Relaxed structures: I4/mmm In(101) on Cmcm Zr3AlN(001)

4 cells of In(101) on 2 of Zr3AlN(001), with [010] along [100]; the film is strained by +1.6% and +0.0% in the plane and −1.3% along its normal. The learned potential PET-MAD placed the film on the substrate, for up to three pairs of terminations. DFT then relaxed up to 6 Å on each side of the interface, with the rest of the substrate held and the rest of the film rigid, and the same atoms of each slab alone.

The interface (Al6In20N6Zr18), relaxed in r2SCAN+rVV10:
50
Lattice="3.3612 0 0 0 11.5269 0 0 0 38.4" pbc="T T F"
Al 3.361 2.862 6.934
Al 1.68 8.626 6.934
Zr 1.677 5.264 7.146
Zr 3.358 11.027 7.146
Zr 1.678 1.478 8.877
Zr 3.359 7.241 8.877
N 1.678 5.746 9.281
N 3.358 11.509 9.281
Zr 3.359 4.288 9.638
Zr 1.678 10.052 9.638
Zr 0 0.529 11.488
Al 1.68 2.848 11.507
Zr 1.681 6.293 11.488
Al 0 8.612 11.507
Zr 0 4.301 13.349
Zr 1.681 10.064 13.349
N 0 0 13.731
N 1.681 5.763 13.731
Zr 1.68 1.466 14.136
Zr 3.36 7.228 14.136
Zr 1.678 5.222 15.946
Zr 0.001 10.988 15.945
Al 3.36 2.902 16.015
Al 1.68 8.668 16.012
Zr 1.677 1.436 17.864
Zr 0 7.199 17.861
N 1.678 5.758 18.151
N 3.359 11.517 18.152
Zr 3.357 4.329 18.62
Zr 1.679 10.092 18.616
In 1.7 2.799 20.728
In 3.322 8.566 20.718
In 1.682 5.95 20.837
In 3.344 0.164 20.869
In 2.809 3.071 23.51
In 2.687 8.833 23.608
In 1.048 0.217 23.734
In 0.972 5.952 23.763
In 2.66 1.054 26.296
In 0.98 3.936 26.296
In 2.66 6.818 26.296
In 0.98 9.7 26.296
In 0.983 2.041 28.887
In 2.663 4.923 28.887
In 0.983 7.805 28.887
In 2.663 10.686 28.887
In 0.987 0.129 31.573
In 2.668 3.011 31.573
In 0.987 5.893 31.573
In 2.668 8.774 31.573

The strained slab of I4/mmm In(101) alone (In20), relaxed in r2SCAN+rVV10:
20
Lattice="3.3612 0 0 0 11.5269 0 0 0 24" pbc="T T F"
In 0.958 2.205 6.712
In 2.631 5.087 6.713
In 0.953 7.97 6.712
In 2.641 10.85 6.71
In 0.952 0.353 9.404
In 2.631 3.235 9.406
In 0.948 6.118 9.406
In 2.631 8.999 9.405
In 2.631 1.217 11.99
In 0.951 4.099 11.99
In 2.631 6.981 11.99
In 0.951 9.862 11.99
In 0.954 2.204 14.581
In 2.635 5.086 14.581
In 0.954 7.967 14.581
In 2.635 10.849 14.581
In 0.958 0.292 17.267
In 2.639 3.174 17.267
In 0.958 6.055 17.267
In 2.639 8.937 17.267

The interface (Al6In20N6Zr18), relaxed in r2SCAN+rVV10:
50
Lattice="3.3612 0 0 0 11.5269 0 0 0 38.4" pbc="T T F"
Zr 3.36 4.277 7.055
Zr 1.68 10.04 7.055
N 1.675 5.654 7.287
N 3.355 11.417 7.287
Zr 1.678 1.387 7.739
Zr 3.358 7.151 7.739
Al 0.002 2.875 9.557
Zr 1.681 5.211 9.614
Al 1.682 8.638 9.557
Zr 0.001 10.974 9.614
Zr 1.68 1.462 11.444
Zr 3.36 7.225 11.444
N 0 0 11.83
N 1.681 5.763 11.83
Zr 0 4.301 12.212
Zr 1.681 10.064 12.212
Zr 0.001 0.527 14.066
Al 1.681 2.848 14.066
Zr 1.68 6.293 14.064
Al 0 8.614 14.066
Zr 0 4.315 15.939
Zr 1.681 10.078 15.943
N 1.678 5.757 16.301
N 0.004 11.518 16.308
Zr 1.687 1.489 16.681
Zr 3.356 7.254 16.678
Al 0.006 2.919 18.477
Zr 1.674 5.277 18.533
Al 1.676 8.681 18.48
Zr 0.008 11.038 18.543
In 1.696 1.473 20.326
In 3.35 7.231 20.327
In 3.278 4.214 21.009
In 1.764 9.973 21.032
In 2.293 1.938 23.325
In 2.422 7.71 23.29
In 0.583 10.64 23.615
In 0.814 4.883 23.653
In 0.715 2.733 26.136
In 2.395 5.615 26.136
In 0.715 8.497 26.136
In 2.395 11.379 26.136
In 0.718 0.839 28.727
In 2.398 3.72 28.727
In 0.718 6.602 28.727
In 2.398 9.484 28.727
In 2.402 1.808 31.413
In 0.722 4.69 31.413
In 2.402 7.572 31.413
In 0.722 10.454 31.413
